Relaxed structures from a DFT study of aniline adsorbed on bare MgO(100)

They can include metastable forms and reference structures, such as a clean host or a free molecule. Learned potentials proposed many of the starting structures, and made any amorphous part.

A slab (C6H7Mg48NO48), relaxed in r2SCAN+rVV10 with the first 32 atoms held:
110
Lattice="11.8655 0 0 0 11.8655 0 0 0 25" pbc="T T F"
O 1.464 1.476 5
O 4.431 1.476 5
O 7.397 1.476 5
O 10.364 1.476 5
Mg 2.948 2.96 5.04
Mg 5.915 2.96 5.04
Mg 8.881 2.96 5.04
Mg 11.847 2.96 5.04
O 1.464 4.442 5
O 4.431 4.442 5
O 7.397 4.442 5
O 10.364 4.442 5
Mg 2.948 5.926 5.04
Mg 5.915 5.926 5.04
Mg 8.881 5.926 5.04
Mg 11.847 5.926 5.04
O 1.464 7.408 5
O 4.431 7.408 5
O 7.397 7.408 5
O 10.364 7.408 5
Mg 2.948 8.892 5.04
Mg 5.915 8.892 5.04
Mg 8.881 8.892 5.04
Mg 11.847 8.892 5.04
O 1.464 10.375 5
O 4.431 10.375 5
O 7.397 10.375 5
O 10.364 10.375 5
Mg 2.948 11.859 5.04
Mg 5.915 11.859 5.04
Mg 8.881 11.859 5.04
Mg 11.847 11.859 5.04
Mg 1.461 1.468 7.128
Mg 4.428 1.474 7.119
Mg 7.396 1.477 7.117
Mg 10.369 1.471 7.126
O 2.949 2.961 7.12
O 5.914 2.96 7.122
O 8.88 2.96 7.12
O 11.847 2.961 7.12
Mg 1.466 4.443 7.117
Mg 4.431 4.443 7.118
Mg 7.397 4.443 7.119
Mg 10.363 4.443 7.117
O 2.949 5.923 7.12
O 5.915 5.925 7.121
O 8.88 5.926 7.121
O 11.846 5.924 7.119
Mg 1.468 7.412 7.12
Mg 4.429 7.411 7.12
Mg 7.397 7.409 7.119
Mg 10.365 7.411 7.119
O 2.952 8.886 7.117
O 5.918 8.89 7.119
O 8.88 8.891 7.12
O 11.842 8.888 7.118
Mg 1.463 10.379 7.125
Mg 4.427 10.373 7.12
Mg 7.397 10.374 7.117
Mg 10.371 10.379 7.128
O 2.952 11.864 7.119
O 5.917 11.86 7.118
O 8.879 11.858 7.121
O 11.842 11.863 7.133
O 4.433 1.476 9.25
O 7.395 1.476 9.243
Mg 2.949 2.96 9.193
Mg 5.913 2.958 9.199
Mg 8.879 2.961 9.196
Mg 11.847 2.964 9.184
O 1.464 4.445 9.245
O 4.431 4.442 9.244
O 7.397 4.443 9.244
O 10.364 4.445 9.243
Mg 2.948 5.928 9.196
Mg 5.914 5.926 9.199
Mg 8.882 5.926 9.199
Mg 11.848 5.928 9.194
O 1.464 7.401 9.237
O 4.434 7.406 9.246
O 7.398 7.409 9.244
O 10.365 7.407 9.248
Mg 2.947 8.896 9.219
Mg 5.912 8.893 9.195
Mg 8.88 8.89 9.195
Mg 11.858 8.893 9.195
O 1.473 10.366 9.19
O 4.442 10.375 9.227
O 7.396 10.376 9.245
Mg 2.947 11.847 9.209
Mg 5.912 11.857 9.191
Mg 8.875 11.86 9.185
O 1.473 1.493 9.252
O 10.351 1.489 9.251
O 10.349 10.364 9.256
Mg 11.851 11.856 9.287
N 11.842 11.833 11.628
H 10.916 11.493 11.85
H 0.085 0.937 11.889
H 2.486 0.698 12.059
C 1.016 10.994 12.055
H 11.644 9.238 12.151
C 0.79 9.628 12.225
C 2.314 11.498 12.176
C 1.859 8.77 12.445
C 3.374 10.632 12.401
H 1.674 7.708 12.545
C 3.159 9.261 12.518
H 4.38 11.03 12.467
H 3.99 8.586 12.676

A slab (C6H7Mg48NO48), relaxed in r2SCAN+rVV10 with the first 32 atoms held:
110
Lattice="11.8655 0 0 0 11.8655 0 0 0 25" pbc="T T F"
O 1.464 1.476 5
O 4.431 1.476 5
O 7.397 1.476 5
O 10.364 1.476 5
Mg 2.948 2.96 5.04
Mg 5.915 2.96 5.04
Mg 8.881 2.96 5.04
Mg 11.847 2.96 5.04
O 1.464 4.442 5
O 4.431 4.442 5
O 7.397 4.442 5
O 10.364 4.442 5
Mg 2.948 5.926 5.04
Mg 5.915 5.926 5.04
Mg 8.881 5.926 5.04
Mg 11.847 5.926 5.04
O 1.464 7.408 5
O 4.431 7.408 5
O 7.397 7.408 5
O 10.364 7.408 5
Mg 2.948 8.892 5.04
Mg 5.915 8.892 5.04
Mg 8.881 8.892 5.04
Mg 11.847 8.892 5.04
O 1.464 10.375 5
O 4.431 10.375 5
O 7.397 10.375 5
O 10.364 10.375 5
Mg 2.948 11.859 5.04
Mg 5.915 11.859 5.04
Mg 8.881 11.859 5.04
Mg 11.847 11.859 5.04
Mg 1.457 1.472 7.128
Mg 4.432 1.478 7.117
Mg 7.401 1.478 7.12
Mg 10.366 1.472 7.125
O 2.949 2.96 7.121
O 5.911 2.961 7.119
O 8.876 2.965 7.118
O 11.852 2.963 7.118
Mg 1.463 4.441 7.118
Mg 4.431 4.442 7.118
Mg 7.399 4.44 7.12
Mg 10.361 4.439 7.12
O 2.948 5.925 7.121
O 5.914 5.926 7.121
O 8.879 5.927 7.12
O 11.848 5.926 7.119
Mg 1.466 7.408 7.117
Mg 4.432 7.408 7.119
Mg 7.397 7.408 7.119
Mg 10.362 7.408 7.117
O 2.949 8.891 7.12
O 5.915 8.891 7.121
O 8.88 8.89 7.12
O 11.847 8.89 7.12
Mg 1.459 10.38 7.125
Mg 4.432 10.374 7.116
Mg 7.4 10.377 7.119
Mg 10.367 10.383 7.129
O 2.949 11.858 7.121
O 5.912 11.857 7.118
O 8.877 11.853 7.119
O 11.852 11.854 7.133
Mg 8.881 0.004 9.21
O 4.432 1.475 9.245
O 7.386 1.476 9.226
O 10.355 1.486 9.191
Mg 2.948 2.961 9.195
Mg 5.917 2.958 9.195
Mg 8.881 2.955 9.219
Mg 11.836 2.958 9.195
O 1.463 4.444 9.248
O 4.431 4.442 9.244
O 7.395 4.445 9.246
O 10.364 4.449 9.239
Mg 2.947 5.925 9.199
Mg 5.915 5.925 9.199
Mg 8.881 5.923 9.196
Mg 11.846 5.923 9.195
O 1.464 7.406 9.243
O 4.431 7.408 9.244
O 7.397 7.409 9.244
O 10.364 7.406 9.245
Mg 2.95 8.89 9.195
Mg 5.915 8.893 9.199
Mg 8.879 8.891 9.193
Mg 11.847 8.886 9.183
O 4.434 10.375 9.243
O 7.396 10.375 9.25
Mg 2.953 11.857 9.185
Mg 5.917 11.86 9.191
O 1.479 1.487 9.256
O 1.478 10.362 9.251
O 10.355 10.358 9.251
Mg 11.843 11.86 9.287
N 11.842 0.006 11.627
H 0.896 0.354 11.86
H 11.743 10.897 11.876
H 9.34 11.103 12.043
C 10.789 0.827 12.056
C 9.498 0.304 12.169
C 10.995 2.194 12.238
H 0.136 2.598 12.169
C 8.425 1.154 12.398
H 7.425 0.741 12.459
C 8.621 2.526 12.528
C 9.914 3.036 12.463
H 10.084 4.1 12.571
H 7.779 3.187 12.689

A slab (C6H7Mg48NO48), relaxed in r2SCAN+rVV10 with the first 32 atoms held:
110
Lattice="11.8655 0 0 0 11.8655 0 0 0 25" pbc="T T F"
O 1.464 1.476 5
O 4.431 1.476 5
O 7.397 1.476 5
O 10.364 1.476 5
Mg 2.948 2.96 5.04
Mg 5.915 2.96 5.04
Mg 8.881 2.96 5.04
Mg 11.847 2.96 5.04
O 1.464 4.442 5
O 4.431 4.442 5
O 7.397 4.442 5
O 10.364 4.442 5
Mg 2.948 5.926 5.04
Mg 5.915 5.926 5.04
Mg 8.881 5.926 5.04
Mg 11.847 5.926 5.04
O 1.464 7.408 5
O 4.431 7.408 5
O 7.397 7.408 5
O 10.364 7.408 5
Mg 2.948 8.892 5.04
Mg 5.915 8.892 5.04
Mg 8.881 8.892 5.04
Mg 11.847 8.892 5.04
O 1.464 10.375 5
O 4.431 10.375 5
O 7.397 10.375 5
O 10.364 10.375 5
Mg 2.948 11.859 5.04
Mg 5.915 11.859 5.04
Mg 8.881 11.859 5.04
Mg 11.847 11.859 5.04
Mg 1.47 1.471 7.126
Mg 4.428 1.468 7.128
Mg 7.395 1.474 7.12
Mg 10.363 1.477 7.117
O 2.947 2.962 7.12
O 5.915 2.961 7.12
O 8.88 2.96 7.122
O 11.846 2.961 7.12
Mg 1.464 4.444 7.117
Mg 4.433 4.443 7.117
Mg 7.398 4.443 7.119
Mg 10.363 4.443 7.119
O 2.947 5.925 7.119
O 5.916 5.924 7.12
O 8.881 5.925 7.121
O 11.847 5.926 7.122
Mg 1.466 7.411 7.118
Mg 4.434 7.413 7.12
Mg 7.396 7.411 7.12
Mg 10.364 7.409 7.119
O 2.943 8.888 7.118
O 5.919 8.886 7.118
O 8.884 8.89 7.119
O 11.846 8.892 7.121
Mg 1.472 10.379 7.127
Mg 4.429 10.38 7.125
Mg 7.394 10.373 7.12
Mg 10.363 10.374 7.117
O 2.943 11.863 7.132
O 5.918 11.864 7.12
O 8.883 11.86 7.118
O 11.846 11.858 7.121
O 7.399 1.476 9.25
O 10.361 1.476 9.243
Mg 2.948 2.965 9.183
Mg 5.915 2.96 9.193
Mg 8.88 2.958 9.199
Mg 11.845 2.961 9.196
O 1.465 4.446 9.243
O 4.431 4.445 9.244
O 7.398 4.442 9.244
O 10.364 4.443 9.244
Mg 2.949 5.928 9.195
Mg 5.914 5.928 9.196
Mg 8.88 5.926 9.199
Mg 11.848 5.927 9.199
O 1.466 7.408 9.248
O 4.431 7.402 9.238
O 7.4 7.406 9.246
O 10.364 7.409 9.244
Mg 2.959 8.893 9.194
Mg 5.914 8.896 9.219
Mg 8.878 8.893 9.195
Mg 11.847 8.89 9.195
O 4.44 10.365 9.191
O 7.409 10.375 9.226
O 10.363 10.376 9.245
Mg 5.914 11.848 9.21
Mg 8.878 11.857 9.191
Mg 11.842 11.86 9.185
O 1.452 1.49 9.251
O 4.44 1.494 9.251
O 1.45 10.365 9.255
Mg 2.952 11.856 9.286
N 2.958 11.851 11.625
H 3.063 0.961 11.868
H 2.037 11.51 11.866
H 5.462 0.75 12.038
C 4.009 11.029 12.057
H 2.792 9.261 12.174
C 3.799 9.663 12.244
C 5.301 11.549 12.169
C 6.372 10.698 12.405
C 4.878 8.82 12.477
C 6.172 9.328 12.544
H 7.372 11.109 12.466
H 4.705 7.757 12.594
H 7.013 8.668 12.715
